Relaxed structures from a DFT study of the reaction O-H* + O-SiH2I* → (O)2SiH2* + HI (later ligand exchange; following O-H* + SiH2I2 → O-SiH2I* + HI; the grafted Si is bonded to one O of the surface) on amorphous SiO2 with 4.1 OH per nm²

They can include metastable forms and reference structures, such as a clean host or a free molecule. Learned potentials proposed many of the starting structures, and made any amorphous part.

A slab (H13IO60Si30), relaxed in r2SCAN+rVV10 with the first 34 atoms held:
104
Lattice="12.0481 0 0 -0.1842 12.0409 0 0 0 25" pbc="T T F"
H 6.495 8.504 6
H 1.397 2.37 6.221
H 5.891 4.253 6.189
H 11.44 11.547 6.235
O 0.269 11.591 6.618
O 0.771 2.226 6.933
O 8.161 3.645 7.092
H 10.633 4.226 7.212
Si 6.606 3.958 7.436
Si 6.571 8.685 7.449
Si 0.771 0.764 7.654
O 7.192 10.182 7.744
H 2.94 4.14 7.884
Si 9.444 3.98 8.027
O 5.941 2.668 8.148
O 7.549 7.546 8.092
O 5.076 8.57 8.086
O 2.237 0.405 8.21
O 6.488 5.182 8.481
O 9.145 0.083 8.704
O 11.695 0.874 8.784
O 9.067 5.368 8.81
O 3.884 10.753 8.875
O 9.703 2.679 8.951
Si 7.654 6.183 8.968
Si 7.948 10.878 9.001
Si 3.326 0.06 9.347
Si 10.2 1.178 9.301
Si 4.285 9.267 9.312
O 8.806 9.659 9.647
O 2.968 8.441 9.835
O 6.863 11.426 10.101
O 5.329 9.28 10.562
O 2.308 11.819 10.685
Si 3.015 4.294 9.331
O 3.017 5.891 9.456
O 4.472 1.163 9.66
Si 5.368 2.513 9.67
O 4.384 3.744 9.989
O 1.805 3.603 10.165
O 7.322 6.419 10.537
Si 2.856 7.019 10.569
O 6.531 2.621 10.81
O 10.345 1.088 10.903
Si 9.202 9.471 11.212
O 1.411 6.786 11.274
O 10.694 9.986 11.481
O 11.727 3.262 11.56
O 4.137 7.027 11.575
Si 1.294 3.309 11.677
O 9.002 7.959 11.717
Si 7.109 11.485 11.704
O 9.044 3.172 11.784
Si 10.45 2.347 11.927
Si 4.959 8.403 11.91
O 7.956 0.858 12.049
Si 7.607 2.433 12.015
Si 7.654 7.086 11.965
Si 2.015 0.283 12.143
O 8.188 10.362 12.099
O 1.956 1.918 12.221
O 0.337 11.788 12.367
O 6.406 8.001 12.489
O 1.672 4.574 12.658
Si 1.17 6.127 12.739
O 5.865 11.303 12.721
O 3.958 9.254 12.843
Si 11.43 10.573 12.793
O 7.934 6.055 13.174
O 11.695 6.171 13.322
O 0.243 9.318 13.342
O 2.77 11.624 13.268
O 10.719 1.809 13.417
O 7.128 2.766 13.525
O 1.955 7.168 13.722
O 10.353 11.209 13.845
Si 3.374 10.277 13.955
Si 1.175 8.466 14.361
Si 5.959 11.268 14.373
Si 10.298 0.664 14.483
H 8.032 10.421 14.505
Si 8.222 6.473 14.729
O 8.752 0.962 14.835
Si 11.202 6.627 14.818
O 9.699 7.17 14.771
O 6.228 0.722 14.933
Si 7.376 1.854 14.875
O 2.288 9.5 14.883
O 7.147 10.262 14.856
O 4.583 10.662 14.934
H 7.043 8.375 15.13
O 7.111 7.434 15.359
O 0.141 7.782 15.415
O 8.296 5.117 15.63
O 11.241 0.703 15.79
O 11.248 5.331 15.799
H 0.787 3.339 15.92
H 7.473 3.701 16.07
H 9.144 4.966 16.066
O 7.272 2.754 16.189
H 11.004 1.287 16.52
Si 0.136 4.38 16.736
H 1.09 5.189 17.517
I 10.645 3.263 18.284

A slab (H13IO60Si30), relaxed in r2SCAN+rVV10 with the first 34 atoms held:
104
Lattice="12.0481 0 0 -0.1842 12.0409 0 0 0 25" pbc="T T F"
H 6.495 8.504 6
H 1.397 2.37 6.221
H 5.891 4.253 6.189
H 11.44 11.547 6.235
O 0.269 11.591 6.618
O 0.771 2.226 6.933
O 8.161 3.645 7.092
H 10.633 4.226 7.212
Si 6.606 3.958 7.436
Si 6.571 8.685 7.449
Si 0.771 0.764 7.654
O 7.192 10.182 7.744
H 2.94 4.14 7.884
Si 9.444 3.98 8.027
O 5.941 2.668 8.148
O 7.549 7.546 8.092
O 5.076 8.57 8.086
O 2.237 0.405 8.21
O 6.488 5.182 8.481
O 9.145 0.083 8.704
O 11.695 0.874 8.784
O 9.067 5.368 8.81
O 3.884 10.753 8.875
O 9.703 2.679 8.951
Si 7.654 6.183 8.968
Si 7.948 10.878 9.001
Si 3.326 0.06 9.347
Si 10.2 1.178 9.301
Si 4.285 9.267 9.312
O 8.806 9.659 9.647
O 2.968 8.441 9.835
O 6.863 11.426 10.101
O 5.329 9.28 10.562
O 2.308 11.819 10.685
Si 3.013 4.296 9.33
O 3.016 5.892 9.456
O 4.472 1.164 9.661
Si 5.365 2.516 9.668
O 4.382 3.747 9.987
O 1.805 3.598 10.16
O 7.335 6.408 10.545
Si 2.851 7.02 10.569
O 6.531 2.637 10.804
O 10.352 1.088 10.901
Si 9.195 9.474 11.216
O 1.407 6.787 11.271
O 10.688 9.984 11.483
O 11.734 3.26 11.561
O 4.131 7.03 11.579
Si 1.3 3.308 11.675
O 9 7.962 11.728
Si 7.109 11.496 11.705
O 9.056 3.184 11.761
Si 10.454 2.35 11.92
Si 4.957 8.403 11.909
O 7.966 0.871 12.019
Si 7.621 2.444 11.992
Si 7.654 7.085 11.973
Si 2.01 0.284 12.139
O 8.179 10.367 12.101
O 1.961 1.918 12.221
O 0.33 11.793 12.348
O 6.404 8.002 12.48
O 1.678 4.574 12.651
Si 1.162 6.122 12.734
O 5.862 11.35 12.73
Si 11.444 10.565 12.785
O 3.97 9.261 12.851
O 7.919 6.081 13.216
O 11.685 6.17 13.305
O 0.269 9.315 13.321
O 2.751 11.617 13.27
O 10.704 1.812 13.415
O 7.164 2.778 13.51
O 1.952 7.154 13.723
O 10.393 11.195 13.862
Si 3.364 10.276 13.959
Si 1.17 8.451 14.359
Si 5.929 11.34 14.382
Si 10.305 0.652 14.47
H 8.034 10.701 14.741
O 8.727 0.862 14.762
Si 7.419 1.853 14.847
Si 8.156 6.576 14.758
Si 11.226 6.559 14.834
O 9.706 7.045 14.848
O 6.198 0.798 14.944
O 2.289 9.483 14.887
O 7.14 10.375 14.895
O 4.566 10.701 14.934
H 7.173 8.653 15.073
O 7.168 7.705 15.303
O 0.122 7.774 15.4
O 11.199 0.733 15.806
O 7.896 5.324 15.782
O 11.415 5.253 15.759
H 7.691 3.708 15.991
O 7.488 2.764 16.151
H 0.968 3.349 16.246
H 10.959 1.359 16.5
H 7.462 5.63 16.585
Si 0.165 4.407 16.887
H 0.97 5.3 17.741
I 10.561 3.29 18.312

A slab (H13IO60Si30), relaxed in r2SCAN+rVV10 with the first 34 atoms held:
104
Lattice="12.0481 0 0 -0.1842 12.0409 0 0 0 25" pbc="T T F"
H 6.495 8.504 6
H 1.397 2.37 6.221
H 5.891 4.253 6.189
H 11.44 11.547 6.236
O 0.269 11.59 6.618
O 0.771 2.226 6.933
O 8.161 3.645 7.092
H 10.634 4.226 7.212
Si 6.606 3.958 7.436
Si 6.571 8.685 7.449
Si 0.771 0.764 7.654
O 7.192 10.182 7.744
H 2.94 4.14 7.884
Si 9.444 3.98 8.027
O 5.941 2.668 8.148
O 7.549 7.546 8.092
O 5.076 8.57 8.086
O 2.237 0.405 8.21
O 6.488 5.182 8.481
O 9.145 0.083 8.704
O 11.695 0.874 8.784
O 9.067 5.368 8.81
O 3.884 10.753 8.875
O 9.703 2.679 8.951
Si 7.654 6.183 8.968
Si 7.948 10.878 9
Si 3.326 0.06 9.346
Si 10.2 1.178 9.301
Si 4.285 9.267 9.312
O 8.806 9.659 9.647
O 2.968 8.441 9.835
O 6.863 11.426 10.101
O 5.329 9.28 10.562
O 2.308 11.819 10.685
Si 3.014 4.294 9.331
O 3.014 5.891 9.456
O 4.472 1.164 9.66
Si 5.367 2.514 9.67
O 4.383 3.745 9.989
O 1.805 3.602 10.164
O 7.323 6.42 10.537
Si 2.855 7.019 10.569
O 6.53 2.621 10.811
O 10.345 1.088 10.903
Si 9.203 9.472 11.211
O 1.411 6.787 11.276
O 10.694 9.988 11.482
O 11.727 3.263 11.56
O 4.138 7.026 11.574
Si 1.294 3.309 11.676
O 9.003 7.96 11.717
Si 7.109 11.485 11.704
O 9.043 3.172 11.782
Si 10.449 2.348 11.926
Si 4.96 8.402 11.91
Si 7.607 2.433 12.015
Si 7.655 7.086 11.965
Si 2.015 0.283 12.143
O 7.954 0.858 12.052
O 8.189 10.363 12.099
O 1.956 1.918 12.221
O 0.337 11.788 12.369
O 6.407 8 12.489
O 1.673 4.574 12.657
Si 1.17 6.126 12.74
O 5.865 11.299 12.72
O 3.958 9.252 12.843
Si 11.43 10.575 12.795
O 7.937 6.054 13.172
O 11.696 6.168 13.327
O 0.24 9.318 13.344
O 2.772 11.624 13.268
O 10.717 1.811 13.416
O 7.13 2.767 13.526
O 1.955 7.168 13.723
O 10.354 11.212 13.848
Si 3.374 10.277 13.954
Si 1.175 8.466 14.361
Si 5.96 11.266 14.372
Si 10.299 0.668 14.484
H 8.036 10.429 14.522
Si 8.226 6.468 14.728
O 8.753 0.965 14.84
Si 11.207 6.624 14.823
O 9.703 7.163 14.777
O 6.228 0.72 14.93
Si 7.375 1.854 14.875
O 2.287 9.501 14.882
O 7.147 10.261 14.858
O 4.584 10.659 14.934
H 7.047 8.369 15.13
O 7.115 7.429 15.361
O 0.142 7.783 15.417
O 8.295 5.107 15.622
O 11.243 0.711 15.79
O 11.262 5.331 15.806
H 0.863 3.402 16.061
H 7.465 3.697 16.07
H 9.133 4.961 16.079
O 7.261 2.751 16.19
H 11.007 1.301 16.515
Si 0.12 4.427 16.816
H 0.985 5.279 17.651
I 10.571 3.27 18.274

A slab (H13IO60Si30), relaxed in r2SCAN+rVV10 with the first 34 atoms held:
104
Lattice="12.0481 0 0 -0.1842 12.0409 0 0 0 25" pbc="T T F"
H 6.495 8.504 6
H 1.397 2.37 6.221
H 5.891 4.253 6.189
H 11.44 11.547 6.235
O 0.269 11.591 6.618
O 0.771 2.226 6.933
O 8.161 3.645 7.092
H 10.633 4.226 7.212
Si 6.606 3.958 7.436
Si 6.571 8.685 7.449
Si 0.771 0.764 7.654
O 7.192 10.182 7.744
H 2.94 4.14 7.884
Si 9.444 3.98 8.027
O 5.941 2.668 8.148
O 7.549 7.546 8.092
O 5.076 8.57 8.086
O 2.237 0.405 8.21
O 6.488 5.182 8.481
O 9.145 0.083 8.704
O 11.695 0.874 8.784
O 9.067 5.368 8.81
O 3.884 10.753 8.875
O 9.703 2.679 8.951
Si 7.654 6.183 8.968
Si 7.948 10.878 9.001
Si 3.326 0.06 9.347
Si 10.2 1.178 9.301
Si 4.285 9.267 9.312
O 8.806 9.659 9.647
O 2.968 8.441 9.835
O 6.863 11.426 10.101
O 5.329 9.28 10.562
O 2.308 11.819 10.685
Si 3.016 4.297 9.331
O 3.016 5.893 9.457
O 4.473 1.163 9.661
Si 5.365 2.514 9.67
O 4.388 3.748 9.988
O 1.811 3.597 10.162
O 7.317 6.421 10.534
Si 2.851 7.02 10.573
O 6.526 2.615 10.82
O 10.336 1.085 10.904
Si 9.206 9.464 11.209
O 1.41 6.785 11.277
O 11.732 3.258 11.547
O 10.695 9.984 11.471
O 4.138 7.027 11.574
Si 1.3 3.312 11.676
O 9.002 7.955 11.714
Si 7.11 11.478 11.702
O 9.046 3.17 11.77
Si 10.456 2.35 11.92
Si 4.961 8.4 11.911
Si 7.616 2.432 12.009
Si 7.655 7.079 11.965
Si 2.009 0.284 12.142
O 7.944 0.853 12.078
O 8.189 10.357 12.098
O 1.959 1.918 12.221
O 0.325 11.801 12.362
O 6.409 8.001 12.49
O 1.673 4.576 12.652
Si 1.162 6.128 12.747
O 5.862 11.286 12.712
O 3.964 9.253 12.849
Si 11.428 10.575 12.785
O 7.933 6.035 13.157
O 11.688 6.175 13.319
O 0.254 9.334 13.331
O 2.761 11.618 13.267
O 10.714 1.821 13.415
O 7.168 2.769 13.539
O 1.949 7.175 13.722
O 10.325 11.206 13.819
Si 3.361 10.27 13.956
Si 1.161 8.465 14.363
H 8.012 10.318 14.422
Si 5.961 11.226 14.357
Si 10.351 0.659 14.48
Si 8.235 6.421 14.726
Si 7.415 1.812 14.837
Si 11.19 6.614 14.825
O 9.686 7.168 14.754
O 7.146 10.223 14.839
O 6.274 0.684 14.924
O 8.813 0.988 14.904
O 2.28 9.497 14.888
O 4.575 10.668 14.934
H 7.016 8.288 15.149
O 7.096 7.349 15.372
O 0.11 7.8 15.401
O 8.459 5.093 15.608
O 11.357 0.618 15.729
H 7.793 4.41 15.793
O 11.327 5.332 15.786
O 7.226 2.819 16.104
H 10.054 3.129 16.204
H 11.592 1.387 16.262
Si 10.719 4.274 16.844
H 7.096 2.439 16.975
I 0.64 3.212 17.91
H 9.958 4.895 17.937

A slab (H12O60Si30), relaxed in r2SCAN+rVV10 with the first 34 atoms held:
102
Lattice="12.0481 0 0 -0.1842 12.0409 0 0 0 25" pbc="T T F"
H 6.495 8.504 6
H 1.397 2.37 6.221
H 5.891 4.253 6.189
H 11.44 11.547 6.235
O 0.269 11.591 6.618
O 0.771 2.226 6.933
O 8.161 3.645 7.092
H 10.633 4.226 7.212
Si 6.606 3.958 7.436
Si 6.571 8.685 7.449
Si 0.771 0.764 7.654
O 7.192 10.182 7.744
H 2.94 4.14 7.884
Si 9.444 3.98 8.027
O 5.941 2.668 8.148
O 7.549 7.546 8.092
O 5.076 8.57 8.086
O 2.237 0.405 8.21
O 6.488 5.182 8.481
O 9.145 0.083 8.704
O 11.695 0.874 8.784
O 9.067 5.368 8.81
O 3.884 10.753 8.875
O 9.703 2.679 8.951
Si 7.654 6.183 8.968
Si 7.948 10.878 9.001
Si 3.326 0.06 9.347
Si 10.2 1.178 9.301
Si 4.285 9.267 9.312
O 8.806 9.659 9.647
O 2.968 8.441 9.835
O 6.863 11.426 10.101
O 5.329 9.28 10.562
O 2.308 11.819 10.685
Si 3.01 4.297 9.334
O 3.001 5.893 9.47
O 4.472 1.165 9.661
Si 5.365 2.516 9.67
O 4.383 3.749 9.986
O 1.804 3.597 10.164
O 7.312 6.417 10.533
Si 2.848 7.024 10.582
O 6.526 2.623 10.817
O 10.345 1.087 10.902
Si 9.21 9.469 11.208
O 1.412 6.795 11.305
O 10.703 9.978 11.475
O 11.729 3.264 11.564
O 4.138 7.031 11.579
Si 1.297 3.314 11.68
O 9.002 7.955 11.7
Si 7.115 11.481 11.704
O 9.046 3.173 11.779
Si 10.453 2.347 11.922
Si 4.961 8.405 11.913
Si 7.611 2.433 12.013
Si 7.653 7.087 11.955
Si 2.016 0.286 12.143
O 7.956 0.858 12.053
O 8.199 10.363 12.098
O 1.957 1.92 12.221
O 0.338 11.79 12.367
O 6.41 8.002 12.491
O 1.68 4.576 12.658
O 5.878 11.294 12.727
Si 1.178 6.128 12.773
O 3.966 9.26 12.849
Si 11.446 10.561 12.787
O 7.94 6.048 13.157
O 0.275 9.314 13.32
O 2.777 11.632 13.266
O 10.714 1.799 13.41
O 11.713 6.165 13.376
O 7.153 2.762 13.535
O 1.972 7.172 13.747
O 10.363 11.186 13.843
Si 3.379 10.287 13.957
Si 1.19 8.474 14.369
Si 5.973 11.253 14.378
Si 10.325 0.643 14.473
H 8.032 10.368 14.514
Si 8.274 6.484 14.695
O 9.692 7.296 14.671
Si 11.179 6.689 14.841
O 6.26 0.71 14.937
O 8.782 0.939 14.856
Si 7.413 1.831 14.867
O 2.294 9.517 14.889
O 7.145 10.233 14.867
O 4.587 10.673 14.939
H 7.025 8.291 15.211
O 7.121 7.344 15.398
O 0.139 7.828 15.424
O 8.507 5.126 15.564
O 11.3 0.665 15.759
H 10.097 3.16 15.928
O 11.11 5.452 15.882
H 7.253 3.705 16.018
O 7.335 2.757 16.181
H 11.264 1.418 16.351
Si 9.832 4.546 16.35
H 9.634 4.645 17.805

A slab (H12O60Si30), relaxed in r2SCAN+rVV10 with the first 34 atoms held:
102
Lattice="12.0481 0 0 -0.1842 12.0409 0 0 0 25" pbc="T T F"
H 6.495 8.504 6
H 1.397 2.37 6.221
H 5.891 4.253 6.189
H 11.44 11.547 6.235
O 0.269 11.591 6.618
O 0.771 2.226 6.933
O 8.161 3.645 7.092
H 10.633 4.226 7.212
Si 6.606 3.958 7.436
Si 6.571 8.685 7.449
Si 0.771 0.764 7.654
O 7.192 10.182 7.744
H 2.94 4.14 7.884
Si 9.444 3.98 8.027
O 5.941 2.668 8.148
O 7.549 7.546 8.092
O 5.076 8.57 8.086
O 2.237 0.405 8.21
O 6.488 5.182 8.481
O 9.145 0.083 8.704
O 11.695 0.874 8.784
O 9.067 5.368 8.81
O 3.884 10.753 8.875
O 9.703 2.679 8.951
Si 7.654 6.183 8.968
Si 7.948 10.878 9.001
Si 3.326 0.06 9.347
Si 10.2 1.178 9.301
Si 4.285 9.267 9.312
O 8.806 9.659 9.647
O 2.968 8.441 9.835
O 6.863 11.426 10.101
O 5.329 9.28 10.562
O 2.308 11.819 10.685
Si 3.012 4.298 9.334
O 3.004 5.893 9.47
O 4.472 1.165 9.661
Si 5.367 2.516 9.671
O 4.385 3.749 9.986
O 1.806 3.599 10.165
O 7.315 6.415 10.535
Si 2.848 7.024 10.583
O 6.529 2.625 10.817
O 10.347 1.086 10.9
Si 9.206 9.467 11.209
O 1.413 6.795 11.306
O 10.698 9.98 11.477
O 11.729 3.266 11.559
O 4.138 7.033 11.581
Si 1.297 3.315 11.68
O 9.001 7.954 11.701
Si 7.114 11.485 11.703
O 9.052 3.172 11.786
Si 10.458 2.345 11.921
Si 4.962 8.405 11.913
O 7.964 0.858 12.041
Si 7.615 2.432 12.012
Si 7.654 7.084 11.959
Si 2.014 0.288 12.141
O 8.194 10.362 12.102
O 1.955 1.92 12.22
O 0.335 11.789 12.363
O 6.411 8.003 12.489
O 1.676 4.576 12.66
O 5.875 11.309 12.727
Si 1.176 6.128 12.774
Si 11.451 10.556 12.784
O 3.97 9.263 12.852
O 7.939 6.053 13.167
O 0.288 9.31 13.307
O 2.772 11.633 13.267
O 10.734 1.784 13.4
O 11.71 6.178 13.373
O 7.157 2.751 13.535
O 1.976 7.166 13.75
O 10.379 11.169 13.862
Si 3.379 10.289 13.957
Si 1.194 8.47 14.363
H 8.003 10.328 14.418
Si 5.97 11.26 14.378
Si 10.336 0.644 14.466
Si 8.269 6.501 14.707
O 9.688 7.314 14.667
O 8.782 0.906 14.827
Si 11.172 6.698 14.84
O 7.145 10.234 14.85
Si 7.429 1.821 14.866
O 2.293 9.519 14.89
O 4.583 10.683 14.94
O 6.264 0.711 14.952
H 7.019 8.318 15.194
O 7.115 7.373 15.393
O 0.136 7.84 15.419
H 10.098 3.186 15.565
O 8.492 5.158 15.593
O 11.307 0.842 15.743
O 11.102 5.466 15.878
H 7.293 3.7 16.021
O 7.381 2.751 16.177
Si 9.852 4.465 16.232
H 11.415 0.12 16.364
H 9.705 4.347 17.69

A slab (H12O60Si30), relaxed in r2SCAN+rVV10 with the first 34 atoms held:
102
Lattice="12.0481 0 0 -0.1842 12.0409 0 0 0 25" pbc="T T F"
H 6.495 8.504 6
H 1.397 2.37 6.221
H 5.891 4.253 6.189
H 11.44 11.547 6.235
O 0.269 11.591 6.618
O 0.771 2.226 6.933
O 8.161 3.645 7.092
H 10.633 4.226 7.212
Si 6.606 3.958 7.436
Si 6.571 8.685 7.449
Si 0.771 0.764 7.654
O 7.192 10.182 7.744
H 2.94 4.14 7.884
Si 9.444 3.98 8.027
O 5.941 2.668 8.148
O 7.549 7.546 8.092
O 5.076 8.57 8.086
O 2.237 0.405 8.21
O 6.488 5.182 8.481
O 9.145 0.083 8.704
O 11.695 0.874 8.784
O 9.067 5.368 8.81
O 3.884 10.753 8.875
O 9.703 2.679 8.951
Si 7.654 6.183 8.968
Si 7.948 10.878 9.001
Si 3.326 0.06 9.347
Si 10.2 1.178 9.301
Si 4.285 9.267 9.312
O 8.806 9.659 9.647
O 2.968 8.441 9.835
O 6.863 11.426 10.101
O 5.329 9.28 10.562
O 2.308 11.819 10.685
Si 3.011 4.297 9.333
O 3.002 5.893 9.468
O 4.472 1.165 9.662
Si 5.366 2.517 9.67
O 4.383 3.749 9.986
O 1.805 3.599 10.165
O 7.315 6.417 10.535
Si 2.849 7.023 10.581
O 6.528 2.627 10.816
O 10.347 1.086 10.901
Si 9.207 9.469 11.209
O 1.414 6.797 11.305
O 10.699 9.982 11.477
O 11.73 3.265 11.562
O 4.138 7.031 11.579
Si 1.298 3.315 11.68
O 9.002 7.956 11.702
Si 7.114 11.484 11.704
O 9.05 3.173 11.78
Si 10.456 2.347 11.921
Si 4.962 8.404 11.912
O 7.958 0.86 12.044
Si 7.614 2.434 12.01
Si 7.655 7.085 11.959
Si 2.015 0.288 12.141
O 8.198 10.365 12.1
O 1.957 1.92 12.22
O 0.336 11.792 12.367
O 6.411 8.002 12.491
O 1.678 4.577 12.659
O 5.876 11.3 12.727
Si 1.177 6.128 12.772
O 3.967 9.26 12.849
Si 11.448 10.559 12.785
O 7.942 6.05 13.163
O 0.283 9.314 13.312
O 2.773 11.632 13.266
O 10.724 1.794 13.405
O 11.712 6.178 13.37
O 7.158 2.759 13.533
O 1.976 7.17 13.746
O 10.376 11.174 13.864
Si 3.379 10.287 13.955
Si 1.193 8.47 14.363
Si 5.97 11.26 14.378
Si 10.331 0.65 14.468
H 8.025 10.376 14.502
Si 8.275 6.488 14.705
O 9.691 7.306 14.671
O 8.776 0.91 14.828
Si 11.176 6.693 14.84
O 6.256 0.715 14.94
Si 7.42 1.827 14.864
O 2.292 9.52 14.889
O 7.142 10.239 14.866
O 4.584 10.677 14.938
H 7.019 8.296 15.2
O 7.12 7.353 15.399
O 0.137 7.838 15.42
O 8.506 5.139 15.581
H 10.104 3.16 15.705
O 11.297 0.84 15.75
O 11.113 5.458 15.875
H 7.305 3.704 16.017
O 7.354 2.752 16.176
H 11.47 0.086 16.315
Si 9.857 4.485 16.277
H 9.691 4.462 17.739

A slab (H12O60Si30), relaxed in r2SCAN+rVV10 with the first 34 atoms held:
102
Lattice="12.0481 0 0 -0.1842 12.0409 0 0 0 25" pbc="T T F"
H 6.495 8.504 6
H 1.397 2.37 6.221
H 5.891 4.253 6.189
H 11.44 11.547 6.236
O 0.269 11.59 6.618
O 0.771 2.226 6.933
O 8.161 3.645 7.092
H 10.634 4.226 7.212
Si 6.606 3.958 7.436
Si 6.571 8.685 7.449
Si 0.771 0.764 7.654
O 7.192 10.182 7.744
H 2.94 4.14 7.884
Si 9.444 3.98 8.027
O 5.941 2.668 8.148
O 7.549 7.546 8.092
O 5.076 8.57 8.086
O 2.237 0.405 8.21
O 6.488 5.182 8.481
O 9.145 0.083 8.704
O 11.695 0.874 8.784
O 9.067 5.368 8.81
O 3.884 10.753 8.875
O 9.703 2.679 8.951
Si 7.654 6.183 8.968
Si 7.948 10.878 9
Si 3.326 0.06 9.346
Si 10.2 1.178 9.301
Si 4.285 9.267 9.312
O 8.806 9.659 9.647
O 2.968 8.441 9.835
O 6.863 11.426 10.101
O 5.329 9.28 10.562
O 2.308 11.819 10.685
Si 3.012 4.297 9.333
O 3.007 5.893 9.466
O 4.472 1.164 9.66
Si 5.365 2.515 9.67
O 4.383 3.748 9.987
O 1.805 3.6 10.163
O 7.314 6.417 10.534
Si 2.849 7.022 10.579
O 6.527 2.62 10.814
O 10.345 1.089 10.902
Si 9.207 9.469 11.21
O 1.411 6.791 11.296
O 10.698 9.983 11.482
O 11.729 3.268 11.559
O 4.137 7.031 11.579
Si 1.297 3.315 11.678
O 9.001 7.955 11.703
Si 7.113 11.482 11.704
O 9.044 3.175 11.774
Si 10.452 2.352 11.92
Si 4.961 8.405 11.913
Si 7.611 2.433 12.01
Si 7.653 7.085 11.957
Si 2.015 0.287 12.142
O 7.956 0.858 12.055
O 8.194 10.361 12.099
O 1.956 1.921 12.219
O 0.335 11.793 12.367
O 6.409 7.999 12.492
O 1.68 4.577 12.657
O 5.874 11.296 12.725
Si 1.178 6.129 12.766
O 3.966 9.26 12.849
Si 11.438 10.57 12.793
O 7.941 6.046 13.159
O 0.262 9.322 13.333
O 2.774 11.631 13.265
O 10.712 1.813 13.41
O 11.712 6.165 13.367
O 7.146 2.766 13.528
O 1.968 7.178 13.737
O 10.356 11.202 13.846
Si 3.378 10.286 13.956
Si 1.186 8.475 14.368
Si 5.971 11.254 14.375
Si 10.32 0.661 14.476
H 8.03 10.368 14.506
Si 8.276 6.48 14.698
O 9.695 7.289 14.677
Si 11.183 6.681 14.835
O 6.258 0.71 14.934
O 8.779 0.965 14.863
Si 7.4 1.843 14.866
O 2.294 9.516 14.888
O 7.144 10.234 14.863
O 4.585 10.674 14.938
H 7.023 8.286 15.208
O 7.126 7.341 15.402
O 0.143 7.817 15.423
O 8.51 5.123 15.572
O 11.297 0.685 15.761
O 11.119 5.436 15.867
H 7.278 3.723 16.004
H 10.067 3.164 16.065
O 7.287 2.773 16.173
H 11.268 1.446 16.342
Si 9.832 4.58 16.395
H 9.635 4.778 17.84

A slab (H12O60Si30), relaxed in r2SCAN+rVV10 with the first 34 atoms held:
102
Lattice="12.0481 0 0 -0.1842 12.0409 0 0 0 25" pbc="T T F"
H 6.495 8.504 6
H 1.397 2.37 6.221
H 5.891 4.253 6.189
H 11.44 11.547 6.235
O 0.269 11.591 6.618
O 0.771 2.226 6.933
O 8.161 3.645 7.092
H 10.633 4.226 7.212
Si 6.606 3.958 7.436
Si 6.571 8.685 7.449
Si 0.771 0.764 7.654
O 7.192 10.182 7.744
H 2.94 4.14 7.884
Si 9.444 3.98 8.027
O 5.941 2.668 8.148
O 7.549 7.546 8.092
O 5.076 8.57 8.086
O 2.237 0.405 8.21
O 6.488 5.182 8.481
O 9.145 0.083 8.704
O 11.695 0.874 8.784
O 9.067 5.368 8.81
O 3.884 10.753 8.875
O 9.703 2.679 8.951
Si 7.654 6.183 8.968
Si 7.948 10.878 9.001
Si 3.326 0.06 9.347
Si 10.2 1.178 9.301
Si 4.285 9.267 9.312
O 8.806 9.659 9.647
O 2.968 8.441 9.835
O 6.863 11.426 10.101
O 5.329 9.28 10.562
O 2.308 11.819 10.685
Si 3.011 4.298 9.333
O 3.005 5.893 9.466
O 4.472 1.164 9.66
Si 5.364 2.516 9.669
O 4.382 3.748 9.987
O 1.803 3.6 10.164
O 7.314 6.416 10.534
Si 2.849 7.023 10.58
O 6.528 2.622 10.813
O 10.345 1.088 10.902
Si 9.207 9.469 11.21
O 1.411 6.793 11.299
O 10.699 9.983 11.48
O 11.729 3.266 11.566
O 4.137 7.031 11.579
Si 1.297 3.315 11.68
O 9.001 7.955 11.702
Si 7.113 11.482 11.704
O 9.046 3.174 11.778
Si 10.453 2.349 11.922
Si 4.961 8.405 11.912
Si 7.611 2.433 12.009
Si 7.653 7.086 11.957
Si 2.015 0.288 12.142
O 7.956 0.858 12.053
O 8.195 10.362 12.099
O 1.959 1.921 12.218
O 0.336 11.794 12.367
O 6.409 8 12.492
O 1.681 4.577 12.658
O 5.874 11.297 12.726
Si 1.178 6.129 12.768
O 3.966 9.261 12.848
Si 11.441 10.568 12.79
O 7.941 6.048 13.16
O 0.267 9.32 13.328
O 2.775 11.632 13.266
O 10.711 1.806 13.412
O 11.712 6.167 13.369
O 7.145 2.766 13.528
O 1.97 7.176 13.74
O 10.36 11.196 13.847
Si 3.378 10.287 13.956
Si 1.187 8.475 14.368
Si 5.969 11.255 14.377
Si 10.317 0.653 14.476
H 8.031 10.376 14.52
Si 8.275 6.485 14.699
O 9.694 7.294 14.674
Si 11.182 6.686 14.836
O 6.252 0.713 14.935
O 8.773 0.954 14.855
Si 7.399 1.84 14.864
O 2.293 9.517 14.888
O 7.142 10.237 14.867
O 4.585 10.673 14.938
H 7.022 8.293 15.204
O 7.123 7.348 15.398
O 0.141 7.822 15.423
O 8.508 5.129 15.574
O 11.282 0.679 15.769
O 11.116 5.443 15.871
H 10.08 3.161 15.97
H 7.278 3.721 16.004
O 7.301 2.771 16.172
H 11.202 1.41 16.384
Si 9.836 4.558 16.366
H 9.648 4.689 17.82
